Relaxed structures: Pnma Mg2SiO4(100) on I41/amd ZrSiO4(110)

2 cells of Mg2SiO4(100) on 2 of ZrSiO4(110), with [010] along [001]; the film is strained by +0.8% and −1.5% in the plane and +0.4% along its normal. The learned potential PET-MAD placed the film on the substrate, for up to three pairs of terminations. DFT then relaxed up to 6 Å on each side of the interface, with the rest of the substrate held and the rest of the film rigid, and the same atoms of each slab alone.

The interface (32 Mg, 128 O, 32 Si and 16 Zr atoms), relaxed in r2SCAN+rVV10:
208
Lattice="3.233 5.0422 0 -7.8639 5.0422 0 0 0 53.76" pbc="T T F"
O -0.949 3.938 7.346
O -3.264 8.98 7.346
O -1.353 1.093 7.361
O -3.668 6.136 7.361
Si -1.157 2.52 8.149
Si -3.473 7.562 8.149
Zr -5.092 5.04 8.391
Zr 0.456 5.04 8.391
O -2.511 2.237 9.091
O 0.185 2.816 9.106
O -4.826 7.279 9.091
O -2.131 7.858 9.106
O -3.645 4.628 9.801
O 1.903 4.628 9.801
O -6.543 5.46 9.792
O -0.994 5.46 9.792
Si -0.001 0.001 10.648
Zr -3.932 2.522 10.62
Zr 1.616 2.522 10.62
Si -2.317 5.043 10.648
O -0.136 1.362 11.508
O -2.176 3.679 11.503
O -2.451 6.404 11.508
O -4.491 8.722 11.503
O -4.95 3.677 12.103
O 0.598 3.677 12.103
O -5.228 6.406 12.101
O 0.321 6.406 12.101
Zr -1.158 2.521 12.969
Si -5.09 5.042 12.969
Si 0.459 5.042 12.969
Zr -3.473 7.563 12.969
O -6.394 4.604 13.83
O -0.846 4.604 13.83
O -3.785 5.481 13.83
O 1.763 5.481 13.83
O 0.312 2.083 14.443
O -2.628 2.959 14.443
O -2.003 7.125 14.443
O -4.943 8.002 14.443
Zr 0 0 15.304
Si -3.932 2.521 15.304
Si 1.616 2.521 15.304
Zr -2.315 5.042 15.304
O -4.078 3.889 16.165
O 1.471 3.889 16.165
O -6.101 6.195 16.165
O -0.553 6.195 16.165
O -1.012 1.153 16.778
O -1.304 3.889 16.778
O -3.327 6.195 16.778
O -3.619 8.932 16.778
Si -1.158 2.521 17.639
Zr -5.09 5.042 17.639
Zr 0.459 5.042 17.639
Si -3.473 7.563 17.639
O -2.462 2.083 18.501
O 0.147 2.959 18.501
O -4.777 7.125 18.501
O -2.169 8.002 18.501
O -3.62 4.604 19.113
O 1.929 4.604 19.113
O -6.56 5.481 19.113
O -1.011 5.481 19.113
Si 0 0 19.975
Zr -3.932 2.521 19.975
Zr 1.616 2.521 19.975
Si -2.315 5.042 19.975
O -0.135 1.364 20.838
O -2.166 3.664 20.809
O -4.484 8.716 20.841
O -2.452 6.396 20.868
O 0.612 3.665 21.445
O 0.333 6.386 21.382
O -4.928 3.674 21.49
O -5.214 6.395 21.451
Zr -1.171 2.525 22.29
Si -5.093 5.047 22.341
Si 0.449 5.044 22.267
Zr -3.477 7.576 22.346
O -0.903 4.647 23.078
O 1.75 5.482 23.138
O -6.447 4.632 23.156
O -3.803 5.49 23.251
O -2.678 2.907 23.661
O -4.965 7.888 23.798
O 0.197 2.216 23.858
O -2.083 7.332 23.957
Zr 3.139 5 24.575
Zr -2.234 5.091 24.582
Si -3.856 2.505 24.743
Si 1.554 2.538 24.747
O -0.671 6.058 25.384
O 1.709 3.963 25.504
O -6.438 6.15 25.552
O -3.391 3.738 25.759
Mg -2.102 3.006 27.301
Mg -5.785 5.524 27.306
O -0.453 3.939 27.447
O -2.877 8.719 27.403
O 1.157 6.173 27.518
O -4.159 6.429 27.497
Si -0.151 5.394 28.14
Si -4.068 7.917 28.169
O -1.455 6.3 28.337
O -5.433 8.727 28.342
O -6.923 6.17 28.706
O -3.017 3.696 28.774
Mg 0.705 3.081 29.169
Mg 2.3 5.53 29.182
Mg -3.159 5.646 29.224
Mg -1.613 8.086 29.235
O 0.415 4.994 29.668
O -3.477 7.577 29.698
O -1.04 2.4 30.129
O -4.964 4.944 30.117
Si -6.324 5.797 30.218
Si -2.38 3.279 30.254
O -3.667 2.553 30.936
O -2.254 4.753 30.934
O -7.61 5.071 30.902
O -6.202 7.267 30.902
Mg -0.479 5.614 31.454
Mg -4.432 8.144 31.456
Mg -0.161 1.856 32.039
Mg -4.098 4.382 32.052
O -0.078 3.814 32.64
O 1.321 6.016 32.642
O -4.01 6.335 32.64
O -2.611 8.537 32.642
Si 1.207 4.54 33.344
Si -2.725 7.061 33.344
O -1.378 6.186 33.368
O -5.31 8.707 33.368
O 0.746 1.268 33.749
O -3.186 3.789 33.749
Mg -1.276 4.35 34.3
Mg -5.208 6.871 34.3
Mg 0.34 6.871 34.299
Mg -3.592 9.392 34.299
O 0.632 4.912 34.85
O -3.3 7.433 34.85
O -1.175 2.514 35.232
O -5.107 5.035 35.232
Si 0.171 1.639 35.256
Si -3.761 4.16 35.256
O 0.058 0.164 35.959
O 1.457 2.364 35.959
O -3.874 2.685 35.959
O -2.475 4.885 35.959
Mg 1.541 4.324 36.567
Mg -2.391 6.845 36.567
Mg -2.043 3.063 37.108
Mg -5.975 5.584 37.108
O -0.295 3.947 37.716
O 1.107 6.147 37.716
O -4.227 6.468 37.716
O -2.825 8.668 37.716
O 2.405 3.775 38.443
Si -0.18 5.422 38.42
O -1.527 6.297 38.443
Si -4.112 7.943 38.42
O -2.952 3.651 38.824
O -6.884 6.173 38.824
Mg 0.688 3.09 39.376
Mg -3.244 5.612 39.376
Mg 2.304 5.612 39.376
Mg -1.628 8.133 39.376
O 0.395 5.05 39.926
O -3.537 7.571 39.926
O -1.031 2.405 40.307
Si -2.378 3.28 40.331
O -4.963 4.926 40.307
Si -6.31 5.801 40.331
O -3.664 2.555 41.035
O -2.264 4.756 41.034
O -7.596 5.076 41.035
O -6.195 7.277 41.034
Mg -0.515 5.64 41.638
Mg -4.447 8.161 41.638
Mg -0.143 1.841 42.216
Mg -4.075 4.362 42.216
O -0.087 3.817 42.76
O 1.317 6.007 42.758
O -4.019 6.338 42.76
O -2.615 8.528 42.758
Si 1.199 4.538 43.446
Si -2.733 7.059 43.446
O -1.383 6.194 43.549
O -5.315 8.716 43.549
O 0.789 1.244 43.94
O -3.143 3.765 43.94
Mg -2.84 1.848 44.464
Mg -1.275 4.292 44.465
Mg -6.772 4.369 44.464
Mg -5.206 6.813 44.465
O 0.584 4.933 44.954
O -3.348 7.454 44.954
O -1.127 2.472 45.306
O -5.059 4.993 45.306
Si 0.207 1.617 45.468
Si -3.724 4.138 45.468
O 0.024 0.143 46.136
O 1.471 2.4 46.135
O -3.908 2.664 46.136
O -2.461 4.921 46.135
Mg 1.67 4.237 46.344
Mg -2.261 6.758 46.344

The strained slab of Pnma Mg2SiO4(100) alone (32 Mg, 64 O and 16 Si atoms), relaxed in r2SCAN+rVV10:
112
Lattice="3.233 5.0422 0 -7.8639 5.0422 0 0 0 33.6" pbc="T T F"
Mg -1.919 2.984 7.317
Mg -5.851 5.505 7.317
O -0.336 3.936 7.486
O 1.108 6.19 7.487
O -4.268 6.458 7.487
O -2.823 8.711 7.487
Si -0.157 5.411 8.159
Si -4.088 7.932 8.159
O -1.492 6.267 8.319
O -5.424 8.788 8.319
O -3.021 3.689 8.679
O -6.953 6.211 8.679
Mg 0.728 3.125 9.168
Mg -3.204 5.646 9.168
Mg 2.29 5.561 9.168
Mg -1.642 8.082 9.168
O 0.424 5.039 9.687
O -3.508 7.56 9.687
O -1.055 2.43 10.079
O -4.987 4.951 10.079
Si -2.405 3.295 10.189
Si -6.338 5.816 10.189
O -3.691 2.572 10.873
O -2.284 4.764 10.873
O -7.623 5.093 10.873
O -6.216 7.285 10.873
Mg -0.51 5.637 11.421
Mg -4.442 8.158 11.421
Mg -0.184 1.874 12.004
Mg -4.116 4.395 12.004
O -0.099 3.83 12.602
O 1.3 6.032 12.604
O -4.031 6.351 12.602
O -2.631 8.553 12.604
Si 1.187 4.556 13.306
O -1.399 6.202 13.33
Si -2.745 7.077 13.306
O -5.331 8.723 13.33
O 0.726 1.284 13.711
O -3.206 3.805 13.711
Mg -1.296 4.366 14.262
Mg -5.228 6.887 14.262
Mg 0.32 6.887 14.261
Mg -3.612 9.408 14.261
O 0.612 4.928 14.812
O -3.32 7.449 14.812
Si 0.151 1.655 15.218
O -1.195 2.53 15.194
Si -3.781 4.176 15.218
O -5.128 5.051 15.194
O 0.037 0.179 15.921
O 1.437 2.38 15.921
O -3.895 2.701 15.921
O -2.495 4.901 15.921
Mg 1.52 4.34 16.529
Mg -2.412 6.861 16.529
Mg -2.063 3.079 17.07
Mg -5.995 5.6 17.07
O -0.315 3.963 17.678
O 1.087 6.163 17.678
O -4.247 6.484 17.678
O -2.845 8.684 17.678
O 2.385 3.791 18.405
Si -0.2 5.438 18.382
O -1.547 6.312 18.405
Si -4.132 7.959 18.382
O -2.972 3.667 18.786
O -6.904 6.188 18.786
Mg 0.668 3.106 19.338
Mg -3.264 5.627 19.338
Mg 2.284 5.628 19.338
Mg -1.648 8.149 19.338
O 0.374 5.066 19.888
O -3.557 7.587 19.888
O -1.051 2.421 20.27
Si -2.398 3.296 20.293
O -4.983 4.942 20.27
Si -6.33 5.817 20.293
O -3.684 2.571 20.997
O -2.284 4.771 20.996
O -7.616 5.092 20.997
O -6.216 7.293 20.996
Mg -0.535 5.656 21.6
Mg -4.467 8.177 21.6
Mg -0.164 1.857 22.178
Mg -4.096 4.378 22.178
O -0.107 3.833 22.722
O 1.297 6.023 22.72
O -4.039 6.354 22.722
O -2.635 8.544 22.72
Si 1.179 4.554 23.407
Si -2.753 7.075 23.407
O -1.403 6.21 23.511
O -5.335 8.732 23.511
O 0.769 1.26 23.902
O -3.163 3.781 23.902
Mg -2.86 1.864 24.426
Mg -1.295 4.308 24.427
Mg -6.792 4.385 24.426
Mg -5.227 6.829 24.427
O 0.564 4.949 24.916
O -3.368 7.47 24.916
O -1.147 2.488 25.268
O -5.079 5.009 25.268
Si 0.187 1.633 25.43
Si -3.745 4.154 25.43
O 0.004 0.159 26.097
O 1.451 2.416 26.096
O -3.928 2.68 26.097
O -2.481 4.937 26.096
Mg 1.65 4.253 26.306
Mg -2.282 6.774 26.306
